Relaxed crystal structures

AlZr6N4 (Cmcm), relaxed in r2SCAN:
{"group": "Cmcm", "cell": {"a": 3.317, "b": 11.029, "c": 17.318}, "sites": [["Al", "4c", 0, 0.1629, 0.25], ["Zr", "4a", 0, 0, 0], ["Zr", "4c", 0, 0.8595, 0.25], ["Zr", "8f", 0, 0.2761, 0.0826], ["Zr", "8f", 0, 0.4617, 0.6482], ["N", "8f", 0, 0.0922, 0.6182], ["N", "8f", 0, 0.3613, 0.5368]]}

Be6BN4 (P-3m1), relaxed in r2SCAN:
{"group": "P-3m1", "cell": {"a": 2.871, "c": 20.949}, "sites": [["B", "2d", "1/3", "2/3", 0.016], ["N", "2d", "1/3", "2/3", 0.0918], ["Be", "2d", "2/3", "1/3", 0.077], ["Be", "2d", "1/3", "2/3", 0.1672], ["N", "2d", "2/3", "1/3", 0.2106], ["Be", "2c", 0, 0, 0.2397], ["N", "2c", 0, 0, 0.3205], ["Be", "2d", "2/3", "1/3", 0.3092], ["Be", "2c", 0, 0, 0.3964], ["N", "2d", "2/3", "1/3", 0.4437], ["Be", "2d", "1/3", "2/3", 0.4674]]}

LiB6N4 (P-3m1), relaxed in r2SCAN:
{"group": "P-3m1", "cell": {"a": 5.006, "c": 30.753}, "sites": [["B", "6i", 0.1951, 0.8049, 0.0099], ["B", "6i", 0.8856, 0.1144, 0.0437], ["Li", "6i", 0.4997, 0.5003, 0.09], ["B", "6i", 0.1668, 0.8332, 0.22], ["B", "2d", "2/3", "1/3", 0.2199], ["N", "6i", 0.8333, 0.1667, 0.2198], ["N", "2d", "1/3", "2/3", 0.2205], ["N", "6i", 0.1667, 0.8333, 0.3321], ["N", "2d", "2/3", "1/3", 0.3321], ["B", "6i", 0.8333, 0.1667, 0.3321], ["B", "2d", "1/3", "2/3", 0.3321], ["B", "6i", 0.1667, 0.8333, 0.444], ["B", "2d", "2/3", "1/3", 0.444], ["N", "6i", 0.8333, 0.1667, 0.444], ["N", "2d", "1/3", "2/3", 0.444]]}

GeSi6N4 (P21), relaxed in r2SCAN:
{"group": "P2_1", "cell": {"a": 12.399, "b": 5.318, "c": 4.918, "beta": 101.99}, "sites": [["Si", "2a", 0.0924, 0.16, 0.3256], ["Si", "2a", 0.0889, 0.8214, 0.8255], ["Si", "2a", 0.2097, 0.66, 0.3889], ["Si", "2a", 0.2095, 0.3207, 0.8842], ["Si", "2a", 0.3876, 0.8331, 0.5272], ["Si", "2a", 0.3854, 0.1637, 0.8491], ["Ge", "2a", 0.4969, 0.4991, 0.7519], ["N", "2a", 0.1156, 0.1107, 0.6855], ["N", "2a", 0.1184, 0.8697, 0.1847], ["N", "2a", 0.1786, 0.6085, 0.7163], ["N", "2a", 0.1868, 0.3683, 0.2208]]}

LiSi6N4 (Cc), relaxed in r2SCAN:
{"group": "Cc", "cell": {"a": 4.856, "b": 44.73, "c": 5.288, "beta": 90.19}, "sites": [["Li", "4a", 0.26, 0.0511, 0.16], ["Li", "4a", 0.7599, 0.0514, 0.8416], ["Si", "4a", 0.2709, 0.0173, 0.6656], ["Si", "4a", 0.7709, 0.017, 0.3402], ["Si", "4a", 0.2669, 0.0859, 0.6655], ["Si", "4a", 0.7672, 0.0854, 0.333], ["Si", "4a", 0.2713, 0.1192, 0.1648], ["Si", "4a", 0.7678, 0.1194, 0.833], ["Si", "4a", 0.3025, 0.1674, 0.3408], ["Si", "4a", 0.6306, 0.1669, 0.6751], ["Si", "4a", 0.4698, 0.1962, 0.008], ["Si", "4a", 0.9648, 0.1981, 0.5071], ["Si", "4a", 0.8074, 0.2276, 0.1744], ["Si", "4a", 0.1319, 0.2274, 0.8381], ["N", "4a", 0.6295, 0.0108, 0.6425], ["N", "4a", 0.1295, 0.0104, 0.3642], ["N", "4a", 0.1922, 0.0516, 0.7751], ["N", "4a", 0.6933, 0.051, 0.226], ["N", "4a", 0.6248, 0.0921, 0.6326], ["N", "4a", 0.1236, 0.0923, 0.3644], ["N", "4a", 0.6224, 0.1117, 0.1267], ["N", "4a", 0.1214, 0.1131, 0.8678]]}

NaSi6N4 (Cc), relaxed in r2SCAN:
{"group": "Cc", "cell": {"a": 4.919, "b": 45.119, "c": 5.389, "beta": 90.21}, "sites": [["Na", "4a", 0.25, 0.0516, 0.155], ["Na", "4a", 0.7495, 0.0523, 0.8164], ["Si", "4a", 0.2737, 0.017, 0.6449], ["Si", "4a", 0.7741, 0.0166, 0.331], ["Si", "4a", 0.2789, 0.0887, 0.6412], ["Si", "4a", 0.7796, 0.0881, 0.3237], ["Si", "4a", 0.2838, 0.121, 0.1458], ["Si", "4a", 0.7788, 0.1212, 0.8185], ["Si", "4a", 0.334, 0.1689, 0.3204], ["Si", "4a", 0.6561, 0.1686, 0.6589], ["Si", "4a", 0.4971, 0.1976, -0.0101], ["Si", "4a", 0.9942, 0.1988, 0.4889], ["Si", "4a", 0.8369, 0.228, 0.1565], ["Si", "4a", 0.1572, 0.2278, 0.8207], ["N", "4a", 0.619, 0.007, 0.6137], ["N", "4a", 0.1192, 0.0064, 0.3641], ["N", "4a", 0.2323, 0.053, 0.7171], ["N", "4a", 0.7355, 0.0522, 0.2522], ["N", "4a", 0.6268, 0.097, 0.6062], ["N", "4a", 0.1253, 0.0974, 0.3562], ["N", "4a", 0.6266, 0.1114, 0.101], ["N", "4a", 0.1266, 0.1133, 0.8585]]}

NaSi6N4 (P1), relaxed in r2SCAN:
{"group": "P1", "cell": {"a": 4.941, "b": 22.194, "c": 5.418, "alpha": 86.45, "beta": 90.78, "gamma": 86.92}, "sites": [["Na", "1a", 0.224, 0.1051, 0.129], ["Na", "1a", 0.2755, 0.8949, 0.683], ["Na", "1a", 0.7249, 0.1066, 0.7924], ["Na", "1a", 0.7771, 0.8934, 0.3472], ["Si", "1a", 0.2659, 0.0346, 0.6376], ["Si", "1a", 0.2828, 0.9655, 0.1553], ["Si", "1a", 0.7659, 0.0336, 0.3254], ["Si", "1a", 0.7824, 0.9664, 0.8427], ["Si", "1a", 0.235, 0.1807, 0.5961], ["Si", "1a", 0.3236, 0.8193, 0.189], ["Si", "1a", 0.7355, 0.1795, 0.2805], ["Si", "1a", 0.8234, 0.8206, 0.8727], ["Si", "1a", 0.2241, 0.2461, 0.084], ["Si", "1a", 0.3447, 0.754, 0.7104], ["Si", "1a", 0.7181, 0.2463, 0.7583], ["Si", "1a", 0.8389, 0.7536, 0.3849], ["Si", "1a", 0.2447, 0.3442, 0.2306], ["Si", "1a", 0.4168, 0.6556, 0.9037], ["Si", "1a", 0.5763, 0.3439, 0.5801], ["Si", "1a", 0.7477, 0.6563, 0.2525], ["Si", "1a", 0.4055, 0.4032, 0.8952], ["Si", "1a", 0.5909, 0.5967, 0.5887], ["Si", "1a", 0.8909, 0.4038, 0.3831], ["Si", "1a", 0.1008, 0.5962, 0.0995], ["Si", "1a", 0.6421, 0.4722, 0.1112], ["Si", "1a", 0.8788, 0.5352, 0.8442], ["Si", "1a", 0.1188, 0.4644, 0.6369], ["Si", "1a", 0.3535, 0.5282, 0.3702], ["N", "1a", 0.6155, 0.0142, 0.6115], ["N", "1a", 0.6224, 0.9859, 0.1187], ["N", "1a", 0.116, 0.0126, 0.363], ["N", "1a", 0.1221, 0.9874, 0.8695], ["N", "1a", 0.2073, 0.1078, 0.6909], ["N", "1a", 0.2601, 0.8922, 0.2464], ["N", "1a", 0.7096, 0.1063, 0.228], ["N", "1a", 0.7617, 0.8937, 0.7827], ["N", "1a", 0.5778, 0.1977, 0.5564], ["N", "1a", 0.6747, 0.8023, 0.158], ["N", "1a", 0.0762, 0.1985, 0.3073], ["N", "1a", 0.1734, 0.8015, 0.9093], ["N", "1a", 0.5707, 0.2264, 0.0441], ["N", "1a", 0.6816, 0.7736, 0.6602], ["N", "1a", 0.0695, 0.2301, 0.8018], ["N", "1a", 0.1822, 0.7699, 0.42]]}

NaSi6N4 (Cc), relaxed in r2SCAN:
{"group": "Cc", "cell": {"a": 4.917, "b": 45.377, "c": 5.464, "beta": 89.89}, "sites": [["Na", "4a", 0.25, 0.0526, 0.155], ["Na", "4a", 0.7519, 0.0513, 0.8256], ["Si", "4a", 0.2786, 0.0162, 0.6397], ["Si", "4a", 0.7779, 0.0168, 0.3332], ["Si", "4a", 0.2756, 0.0875, 0.6489], ["Si", "4a", 0.7742, 0.0883, 0.3425], ["Si", "4a", 0.2713, 0.1197, 0.1485], ["Si", "4a", 0.7776, 0.1193, 0.8448], ["Si", "4a", 0.8235, 0.1707, 0.8359], ["Si", "4a", 0.1503, 0.1702, 0.154], ["Si", "4a", 0.9899, 0.1966, 0.4949], ["Si", "4a", 0.4853, 0.2007, 0.9941], ["Si", "4a", 0.3269, 0.2281, 0.6602], ["Si", "4a", 0.651, 0.2278, 0.3277], ["N", "4a", 0.6241, 0.0058, 0.6102], ["N", "4a", 0.1239, 0.0067, 0.3594], ["N", "4a", 0.2397, 0.0516, 0.7149], ["N", "4a", 0.7356, 0.0526, 0.2673], ["N", "4a", 0.6198, 0.0979, 0.622], ["N", "4a", 0.1198, 0.098, 0.3739], ["N", "4a", 0.6155, 0.1107, 0.1219], ["N", "4a", 0.1162, 0.1081, 0.8768]]}
